Relaxed surfaces of Sc3InTe6 (R3)

Miller indices refer to the conventional cell with roughly a = 7.4 Å, c = 20.1 Å. A slab's termination, or an adsorbate's site, needn't be the most stable one. Unless it was free, the lattice is the bulk crystal's, which may come from another functional.

A (0001) slab (2 In, 6 Sc and 12 Te atoms), relaxed in r2SCAN with the first 8 atoms held:
20
Lattice="7.3487 0 0 -3.6743 6.3641 0 0 0 27.7289" pbc="T T F"
Te -1.157 2.196 12.111
Te 2.351 4.264 12.111
Te -1.194 6.268 12.111
Sc 0 0 13.621
In 0 4.243 14.108
Te 5.052 0.097 15.446
Te 1.233 1.94 15.446
Te 4.738 4.327 15.446
Te 4.674 0.072 8.671
Te 1.4 2.28 8.671
Te 4.949 4.012 8.671
In 0 0 9.334
Sc 0 4.243 10.315
Sc 3.674 2.121 10.509
Sc 3.674 2.121 17.271
Sc 0 0 17.435
Sc 0 4.243 17.393
Te 2.5 0.021 18.815
Te 6.08 2.155 18.815
Te 2.443 4.188 18.815
